Relaxed structures from a DFT study of Sb on W's site at the 1/2⟨111⟩ screw dislocation in W (Im-3m)

They can include metastable forms and reference structures, such as a clean host or a free molecule. Learned potentials proposed many of the starting structures, and made any amorphous part.

The defect in the dipole's cell (SbW692), relaxed in PBEsol with the first 510 atoms held:
693
Lattice="27.0911 -24.573 1.3645 27.0911 24.573 -1.3645 0 0 8.1959" pbc="T T T"
W 27.739 21.22 -1.048
W 14.846 12.286 -0.56
W 38.057 12.286 -0.622
W 18.725 10.058 -0.394
W 18.725 14.513 -0.394
W 34.188 14.516 -0.444
W 18.73 5.598 -0.292
W 22.596 7.825 -0.271
W 30.321 7.82 -0.297
W 26.46 10.053 -0.285
W 22.595 12.285 -0.315
W 30.324 12.285 -0.341
W 26.46 14.517 -0.285
W 22.596 16.746 -0.27
W 30.321 16.75 -0.297
W 26.457 5.587 -0.202
W 26.457 18.983 -0.201
W 30.312 21.222 -0.164
W 18.73 1.13 -0.056
W 9.648 3.382 -0.082
W 22.593 3.359 -0.137
W 26.447 1.117 -0.048
W 26.448 23.455 -0.047
W 9.663 7.834 0.073
W 18.719 -3.354 0.215
W 14.889 -1.138 0.218
W 13.558 5.616 0.33
W 13.552 10.061 0.293
W 4.501 -1.111 0.377
W 50.966 -1.122 0.412
W 36.767 14.515 0.355
W 14.84 -5.6 0.491
W 8.349 1.134 0.536
W 17.436 7.83 0.506
W 17.432 12.285 0.46
W 32.9 12.285 0.502
W 32.897 16.749 0.546
W 38.052 -10.062 0.614
W 4.494 3.365 0.618
W 21.306 10.056 0.584
W 29.036 10.053 0.603
W 25.172 12.285 0.616
W 21.306 14.514 0.584
W 29.035 14.518 0.603
W 13.577 1.143 0.677
W 17.444 3.369 0.681
W 21.307 5.595 0.679
W 29.031 5.586 0.688
W 25.172 7.822 0.658
W 25.172 16.748 0.659
W 21.307 18.976 0.68
W 29.031 18.985 0.689
W 10.966 -7.831 0.756
W 10.956 -3.378 0.835
W 25.167 3.355 0.781
W 25.166 21.217 0.783
W 21.302 1.125 0.865
W 8.365 5.604 0.854
W 7.092 -5.594 1.009
W 29.011 -3.359 1.044
W 17.446 -1.116 1.026
W 25.157 -1.118 0.955
W 25.147 -18.984 1.107
W 25.147 -5.588 1.108
W 21.292 -3.351 1.072
W 12.257 3.415 1.137
W 12.257 7.837 1.137
W 32.874 -18.973 1.198
W 21.283 -16.751 1.203
W 29.008 -16.746 1.177
W 25.144 -14.517 1.191
W 21.28 -12.286 1.248
W 29.009 -12.286 1.222
W 25.144 -10.054 1.192
W 21.283 -7.821 1.204
W 29.009 -7.825 1.177
W 49.684 -3.36 1.23
W 7.067 -1.116 1.246
W 32.879 -14.514 1.3
W 32.879 -10.059 1.301
W 17.422 -5.593 1.263
W 16.141 10.059 1.327
W 35.477 12.286 1.317
W 16.141 14.512 1.328
W 17.416 -10.056 1.35
W 13.556 -3.378 1.437
W 3.211 1.126 1.408
W 16.149 5.603 1.419
W 35.476 16.746 1.351
W 13.547 -12.287 1.528
W 36.758 -12.287 1.467
W 13.547 -7.831 1.515
W 20.017 7.828 1.501
W 23.884 10.054 1.53
W 31.611 10.053 1.461
W 20.015 12.285 1.454
W 27.748 12.285 1.518
W 23.884 14.516 1.531
W 31.611 14.518 1.461
W 20.017 16.743 1.502
W 10.935 1.141 1.594
W 7.069 3.37 1.591
W 23.882 5.591 1.617
W 27.747 7.82 1.56
W 27.747 16.75 1.561
W 23.882 18.98 1.618
W 31.605 18.983 1.552
W 40.643 -10.062 1.658
W 16.163 1.133 1.737
W 20.019 3.365 1.655
W 27.739 3.351 1.683
W 27.739 21.22 1.684
W 9.673 -5.6 1.781
W 23.876 1.121 1.778
W 27.728 -23.452 1.859
W 20.012 -1.111 1.896
W 27.729 -1.121 1.861
W 10.956 5.617 1.943
W 23.865 -21.221 1.955
W 27.721 -18.98 2.021
W 27.722 -5.591 2.021
W 23.865 -3.352 1.955
W 23.857 -16.751 2.078
W 31.587 -16.744 2.137
W 27.72 -14.516 2.108
W 23.856 -12.286 2.12
W 27.72 -10.055 2.108
W 23.857 -7.821 2.079
W 31.587 -7.828 2.138
W 19.999 -5.588 2.088
W 5.793 -3.355 2.058
W 16.145 -3.365 2.138
W 9.624 -1.138 2.056
W 38.057 12.286 2.11
W 19.993 -14.518 2.177
W 31.589 -12.286 2.185
W 19.993 -10.054 2.177
W 1.929 -1.114 2.218
W 14.85 7.834 2.201
W 14.846 12.286 2.172
W 35.463 -14.513 2.311
W 16.127 -12.286 2.321
W 35.463 -10.06 2.311
W 16.128 -7.826 2.288
W 5.783 1.13 2.329
W 52.247 1.117 2.321
W 18.725 10.058 2.338
W 18.725 14.513 2.338
W 34.188 14.516 2.288
W 14.865 3.382 2.354
W 18.73 5.598 2.44
W 30.321 7.82 2.435
W 26.46 10.053 2.447
W 22.595 12.285 2.417
W 30.324 12.285 2.391
W 26.46 14.517 2.447
W 30.321 16.75 2.435
W 39.348 -12.287 2.501
W 12.256 -10.059 2.502
W 12.257 -5.603 2.502
W 12.258 -1.144 2.499
W 26.457 5.587 2.53
W 22.596 7.825 2.461
W 22.596 16.746 2.462
W 26.457 18.983 2.531
W 9.648 3.382 2.65
W 22.593 3.359 2.595
W 30.312 21.222 2.568
W 18.73 1.13 2.676
W 26.447 1.117 2.684
W 26.448 23.455 2.685
W 22.584 -1.114 2.787
W 9.663 7.834 2.805
W 26.437 -21.217 2.856
W 8.368 -3.366 2.867
W 18.719 -3.354 2.947
W 26.438 -3.355 2.857
W 22.573 -18.986 2.95
W 30.297 -18.976 2.959
W 26.432 -16.749 2.979
W 22.568 -14.518 3.035
W 26.432 -12.285 3.023
W 22.568 -10.053 3.035
W 26.432 -7.823 2.98
W 22.573 -5.587 2.95
W 30.297 -5.596 2.959
W 14.889 -1.138 2.95
W 13.552 10.061 3.025
W 34.168 -16.743 3.132
W 30.298 -14.515 3.054
W 18.704 -12.286 3.137
W 30.298 -10.057 3.055
W 18.707 -7.823 3.093
W 4.501 -1.111 3.109
W 50.966 -1.122 3.144
W 13.558 5.616 3.062
W 36.767 14.515 3.087
W 34.172 -12.286 3.178
W 14.84 -5.6 3.223
W 17.436 7.83 3.238
W 17.432 12.285 3.192
W 32.9 12.285 3.234
W 38.052 -14.512 3.345
W 14.837 -10.058 3.283
W 38.052 -10.062 3.346
W 8.349 1.134 3.268
W 21.306 10.056 3.316
W 29.036 10.053 3.335
W 25.172 12.285 3.348
W 21.306 14.514 3.316
W 29.035 14.518 3.335
W 32.897 16.749 3.278
W 13.577 1.143 3.409
W 4.494 3.365 3.35
W 17.444 3.369 3.413
W 21.307 5.595 3.411
W 29.031 5.586 3.42
W 25.172 7.822 3.39
W 25.172 16.748 3.391
W 21.307 18.976 3.412
W 29.031 18.985 3.421
W 10.966 -7.831 3.488
W 25.167 3.355 3.513
W 25.166 21.217 3.515
W 10.956 -3.378 3.567
W 21.302 1.125 3.597
W 8.365 5.604 3.586
W 7.092 -5.594 3.741
W 25.157 -1.118 3.687
W 29.011 -21.213 3.774
W 25.147 -18.984 3.839
W 25.147 -5.588 3.84
W 21.292 -3.351 3.804
W 29.011 -3.359 3.776
W 17.446 -1.116 3.758
W 32.874 -18.973 3.93
W 21.283 -16.751 3.935
W 29.008 -16.746 3.909
W 25.144 -14.517 3.923
W 25.144 -10.054 3.924
W 21.283 -7.821 3.936
W 29.009 -7.825 3.909
W 12.257 3.415 3.869
W 12.257 7.837 3.869
W 32.879 -14.514 4.032
W 21.28 -12.286 3.98
W 29.009 -12.286 3.954
W 32.879 -10.059 4.033
W 17.422 -5.593 3.995
W 49.684 -3.36 3.962
W 7.067 -1.116 3.978
W 35.477 12.286 4.049
W 17.416 -10.056 4.082
W 3.211 1.126 4.14
W 16.141 10.059 4.059
W 16.141 14.512 4.06
W 35.476 16.746 4.083
W 36.758 -12.287 4.199
W 13.547 -7.831 4.247
W 13.556 -3.378 4.169
W 16.149 5.603 4.151
W 20.017 7.828 4.233
W 31.611 10.053 4.193
W 20.015 12.285 4.186
W 31.611 14.518 4.193
W 20.017 16.743 4.234
W 13.547 -12.287 4.26
W 10.935 1.141 4.326
W 7.069 3.37 4.323
W 23.882 5.591 4.349
W 27.747 7.82 4.292
W 23.884 10.054 4.262
W 27.748 12.285 4.25
W 23.884 14.516 4.263
W 27.747 16.75 4.293
W 31.605 18.983 4.283
W 40.643 -10.062 4.39
W 20.019 3.365 4.387
W 27.739 3.351 4.415
W 23.882 18.98 4.35
W 27.739 21.22 4.416
W 9.673 -5.6 4.513
W 16.163 1.133 4.469
W 23.876 1.121 4.51
W 27.728 -23.452 4.591
W 20.012 -1.111 4.628
W 27.729 -1.121 4.593
W 23.865 -21.221 4.687
W 23.865 -3.352 4.687
W 10.956 5.617 4.675
W 27.721 -18.98 4.753
W 23.857 -16.751 4.81
W 27.72 -14.516 4.84
W 27.72 -10.055 4.84
W 23.857 -7.821 4.811
W 19.999 -5.588 4.82
W 27.722 -5.591 4.753
W 5.793 -3.355 4.79
W 9.624 -1.138 4.788
W 38.057 12.286 4.842
W 31.587 -16.744 4.869
W 19.993 -14.518 4.909
W 23.856 -12.286 4.852
W 31.589 -12.286 4.917
W 19.993 -10.054 4.909
W 31.587 -7.828 4.87
W 16.145 -3.365 4.87
W 14.85 7.834 4.933
W 14.846 12.286 4.904
W 35.463 -14.513 5.043
W 35.463 -10.06 5.043
W 16.128 -7.827 5.02
W 1.929 -1.114 4.95
W 34.188 14.516 5.02
W 16.127 -12.286 5.053
W 5.783 1.13 5.061
W 52.247 1.117 5.053
W 14.865 3.382 5.086
W 18.725 10.058 5.07
W 22.595 12.285 5.149
W 30.324 12.285 5.123
W 18.725 14.513 5.07
W 39.348 -12.287 5.233
W 12.256 -10.059 5.234
W 12.257 -5.603 5.234
W 12.258 -1.144 5.231
W 18.73 5.598 5.172
W 22.596 7.825 5.193
W 30.321 7.82 5.167
W 26.46 10.053 5.179
W 26.46 14.517 5.179
W 22.596 16.746 5.194
W 30.321 16.75 5.167
W 22.593 3.359 5.327
W 26.457 5.587 5.262
W 26.457 18.983 5.263
W 30.312 21.222 5.3
W 18.73 1.13 5.408
W 26.447 1.117 5.416
W 9.648 3.382 5.382
W 26.448 23.455 5.417
W 22.584 -1.114 5.519
W 9.663 7.834 5.537
W 26.437 -21.217 5.588
W 8.368 -3.366 5.599
W 26.438 -3.355 5.589
W 22.573 -18.986 5.682
W 30.297 -18.976 5.691
W 26.432 -16.749 5.711
W 26.432 -7.823 5.712
W 22.573 -5.587 5.682
W 30.297 -5.596 5.691
W 18.719 -3.354 5.679
W 14.889 -1.138 5.682
W 22.568 -14.518 5.767
W 30.298 -14.515 5.786
W 26.432 -12.285 5.755
W 22.568 -10.053 5.767
W 30.298 -10.057 5.786
W 18.707 -7.823 5.825
W 4.501 -1.111 5.841
W 13.558 5.616 5.794
W 13.552 10.061 5.757
W 36.767 14.515 5.819
W 34.168 -16.743 5.864
W 18.704 -12.286 5.869
W 34.172 -12.286 5.91
W 50.966 -1.122 5.876
W 17.432 12.285 5.924
W 14.837 -10.058 6.015
W 14.84 -5.6 5.955
W 8.349 1.134 6
W 17.436 7.83 5.97
W 21.306 10.056 6.048
W 32.9 12.285 5.966
W 21.306 14.514 6.048
W 32.897 16.749 6.01
W 38.052 -14.512 6.077
W 38.052 -10.062 6.078
W 13.577 1.143 6.141
W 4.494 3.365 6.082
W 17.444 3.369 6.145
W 21.307 5.595 6.143
W 25.172 7.822 6.122
W 29.036 10.053 6.067
W 25.172 12.285 6.08
W 29.035 14.518 6.067
W 25.172 16.748 6.123
W 21.307 18.976 6.144
W 10.966 -7.831 6.22
W 25.167 3.355 6.245
W 29.031 5.586 6.152
W 29.031 18.985 6.153
W 25.166 21.217 6.247
W 10.956 -3.378 6.299
W 21.302 1.125 6.329
W 8.365 5.604 6.318
W 25.157 -1.118 6.419
W 29.011 -21.213 6.506
W 7.092 -5.594 6.473
W 21.292 -3.351 6.536
W 29.011 -3.359 6.508
W 17.446 -1.116 6.49
W 25.147 -18.984 6.571
W 29.008 -16.746 6.641
W 29.009 -7.825 6.641
W 25.147 -5.588 6.572
W 12.257 3.415 6.601
W 12.257 7.837 6.601
W 32.874 -18.973 6.662
W 21.283 -16.751 6.667
W 25.144 -14.517 6.655
W 21.28 -12.286 6.712
W 29.009 -12.286 6.686
W 25.144 -10.054 6.655
W 21.283 -7.821 6.668
W 17.422 -5.593 6.727
W 49.684 -3.36 6.693
W 7.067 -1.116 6.71
W 32.879 -14.514 6.764
W 17.416 -10.056 6.814
W 32.879 -10.059 6.765
W 16.141 10.059 6.791
W 35.477 12.286 6.781
W 16.141 14.512 6.792
W 35.476 16.746 6.815
W 36.758 -12.287 6.931
W 13.556 -3.378 6.901
W 3.211 1.126 6.872
W 16.149 5.603 6.883
W 31.611 10.053 6.925
W 20.015 12.285 6.918
W 31.611 14.518 6.926
W 13.547 -12.287 6.992
W 13.547 -7.831 6.979
W 20.017 7.828 6.965
W 27.747 7.82 7.024
W 23.884 10.054 6.994
W 27.748 12.285 6.982
W 23.884 14.516 6.995
W 20.017 16.743 6.966
W 27.747 16.75 7.025
W 31.605 18.983 7.016
W 40.643 -10.062 7.122
W 10.935 1.141 7.058
W 7.069 3.37 7.055
W 20.019 3.365 7.119
W 27.739 3.351 7.147
W 23.882 5.591 7.081
W 23.882 18.98 7.082
W 9.673 -5.6 7.245
W 16.163 1.133 7.201
W 23.876 1.121 7.242
W 27.728 -23.452 7.323
W 27.729 -1.121 7.325
W 23.865 -21.221 7.419
W 23.865 -3.352 7.419
W 20.012 -1.111 7.36
W 10.956 5.617 7.407
W 27.721 -18.98 7.485
W 23.857 -16.751 7.542
W 23.857 -7.821 7.543
W 27.722 -5.591 7.485
W 5.793 -3.355 7.522
W 9.624 -1.138 7.52
W 31.587 -16.744 7.601
W 19.993 -14.518 7.641
W 27.72 -14.516 7.572
W 23.856 -12.286 7.584
W 31.589 -12.286 7.649
W 19.993 -10.054 7.641
W 27.72 -10.055 7.572
W 31.587 -7.828 7.602
W 19.999 -5.588 7.552
W 16.145 -3.365 7.602
W 1.929 -1.114 7.682
W 14.85 7.834 7.665
W 35.463 -14.513 7.775
W 16.127 -12.286 7.785
W 35.463 -10.06 7.775
W 16.128 -7.827 7.752
W 5.783 1.13 7.793
W 52.247 1.117 7.785
W 14.865 3.382 7.819
W 39.348 -12.287 7.966
W 12.256 -10.059 7.966
W 12.257 -5.603 7.966
W 12.258 -1.144 7.963
W 26.437 -21.217 8.32
W 8.368 -3.366 8.331
W 26.438 -3.355 8.321
W 22.584 -1.114 8.251
W 22.573 -18.986 8.414
W 30.297 -18.976 8.423
W 26.432 -16.749 8.443
W 26.432 -7.823 8.444
W 22.573 -5.587 8.414
W 30.297 -5.596 8.423
W 22.568 -14.518 8.499
W 30.298 -14.515 8.518
W 26.432 -12.285 8.487
W 22.568 -10.053 8.499
W 30.298 -10.057 8.519
W 34.168 -16.743 8.596
W 18.704 -12.286 8.601
W 34.172 -12.286 8.642
W 18.707 -7.823 8.557
W 14.837 -10.058 8.748
W 38.052 -14.512 8.809
W 29.011 -21.213 9.238
W 34.188 10.055 -0.44
W 30.309 3.35 -0.158
W 44.519 5.595 -0.117
W 40.687 3.378 0.031
W 40.638 7.828 0.148
W 34.157 -3.373 0.239
W 47.112 -3.368 0.283
W 38.023 -1.142 0.26
W 43.269 -1.143 0.335
W 36.763 5.595 0.43
W 36.767 10.056 0.358
W 47.11 1.109 0.52
W 38.046 -5.614 0.58
W 32.897 7.822 0.551
W 32.874 3.353 0.709
W 43.264 3.37 0.737
W 47.093 5.59 0.716
W 41.94 -7.834 0.833
W 36.659 1.134 0.769
W 29.016 1.113 0.857
W 43.219 7.825 0.915
W 41.957 -3.377 0.985
W 32.869 -1.134 0.982
W 45.821 -5.602 1.069
Sb 39.348 1.162 1.14
W 39.348 5.601 1.137
W 39.348 10.058 1.137
W 32.874 -5.6 1.204
W 17.416 -14.516 1.349
W 36.738 -3.377 1.29
W 45.826 -1.135 1.292
W 36.755 -7.834 1.44
W 49.678 1.113 1.417
W 35.477 7.825 1.359
W 42.038 1.133 1.503
W 35.432 3.37 1.536
W 45.822 3.353 1.566
W 31.603 5.589 1.559
W 40.649 -5.615 1.693
W 31.585 1.109 1.755
W 41.932 5.596 1.844
W 44.526 -7.831 1.869
W 35.427 -1.142 1.94
W 41.928 10.056 1.917
W 31.583 -3.367 1.991
W 44.538 -3.373 2.036
W 40.673 -1.139 2.017
W 38.058 7.827 2.127
W 35.456 -5.603 2.228
W 48.397 -1.129 2.225
W 38.009 3.378 2.242
W 34.188 10.056 2.291
W 44.548 1.113 2.365
W 48.387 3.351 2.432
W 34.177 5.594 2.392
W 39.348 -7.837 2.502
W 39.349 -3.411 2.506
W 34.133 1.11 2.645
W 30.309 3.351 2.574
W 44.516 5.594 2.615
W 43.239 -5.604 2.779
W 30.299 -1.127 2.781
W 40.648 3.373 2.788
W 40.638 7.828 2.879
W 34.158 -3.373 2.97
W 47.111 -3.367 3.015
W 38.004 -1.165 3.021
W 18.707 -16.749 3.088
W 34.169 -7.831 3.136
W 43.258 -1.14 3.071
W 36.767 10.057 3.09
W 36.755 5.603 3.165
W 38.046 -5.613 3.31
W 47.112 1.109 3.251
W 32.897 7.824 3.284
W 32.875 3.354 3.442
W 47.092 5.589 3.448
W 36.666 1.116 3.51
W 43.247 3.366 3.476
W 41.94 -7.835 3.565
W 29.017 1.113 3.589
W 43.219 7.825 3.648
W 41.957 -3.379 3.709
W 32.865 -1.134 3.715
W 45.822 -5.603 3.802
W 32.874 -5.6 3.936
W 39.344 5.603 3.87
W 39.348 10.057 3.87
W 36.742 -3.375 4.026
W 45.828 -1.133 4.021
W 39.289 1.149 3.959
W 17.416 -14.516 4.08
W 49.678 1.113 4.149
W 35.475 7.829 4.092
W 36.755 -7.834 4.173
W 41.98 1.128 4.247
W 35.444 3.364 4.266
W 45.815 3.351 4.296
W 31.603 5.589 4.292
W 40.649 -5.615 4.426
W 31.586 1.109 4.49
W 44.526 -7.832 4.601
W 41.931 5.594 4.57
W 41.928 10.058 4.648
W 31.585 -3.366 4.724
W 35.424 -1.144 4.677
W 40.669 -1.149 4.727
W 44.536 -3.374 4.767
W 38.057 7.828 4.858
W 35.456 -5.604 4.959
W 48.397 -1.129 4.957
W 38.032 3.387 4.955
W 34.188 10.056 5.023
W 44.545 1.11 5.094
W 34.179 5.594 5.124
W 39.348 -7.837 5.234
W 39.348 -3.416 5.234
W 48.386 3.351 5.164
W 30.309 3.351 5.306
W 44.516 5.595 5.347
W 34.151 1.11 5.377
W 43.239 -5.605 5.511
W 30.298 -1.128 5.513
W 40.664 3.386 5.514
W 40.639 7.827 5.612
W 34.16 -3.374 5.704
W 47.111 -3.367 5.747
W 38.027 -1.153 5.746
W 18.708 -16.749 5.819
W 43.272 -1.145 5.794
W 36.768 10.058 5.823
W 34.169 -7.831 5.868
W 36.764 5.594 5.9
W 38.046 -5.615 6.044
W 47.11 1.109 5.98
W 32.896 7.823 6.016
W 36.716 1.128 6.222
W 32.881 3.351 6.175
W 43.252 3.364 6.203
W 47.093 5.59 6.179
W 41.94 -7.835 6.297
W 29.017 1.113 6.322
W 41.954 -3.376 6.444
W 32.868 -1.133 6.449
W 43.22 7.829 6.378
W 45.822 -5.602 6.533
W 39.404 1.148 6.52
W 39.352 5.603 6.6
W 39.348 10.057 6.601
W 32.874 -5.601 6.668
W 17.416 -14.516 6.812
W 36.739 -3.38 6.762
W 45.83 -1.134 6.756
W 35.477 7.824 6.823
W 36.755 -7.834 6.904
W 49.678 1.113 6.881
W 42.029 1.116 6.959
W 35.448 3.365 6.993
W 45.82 3.354 7.028
W 31.604 5.588 7.023
W 40.649 -5.613 7.16
W 31.583 1.109 7.219
W 44.526 -7.832 7.333
W 41.941 5.603 7.305
W 35.438 -1.139 7.4
W 41.928 10.057 7.381
W 31.584 -3.367 7.455
W 44.537 -3.373 7.501
W 40.692 -1.163 7.451
W 38.057 7.828 7.591
W 35.456 -5.604 7.691
W 48.396 -1.128 7.689
W 38.048 3.374 7.681
W 44.562 1.111 7.825
W 48.387 3.351 7.896
W 34.179 5.593 7.855
W 39.348 -7.837 7.966
W 39.346 -3.411 7.962
W 34.147 1.112 8.106
W 43.239 -5.604 8.242
W 30.299 -1.128 8.246
W 18.708 -16.748 8.552
W 34.169 -7.83 8.6
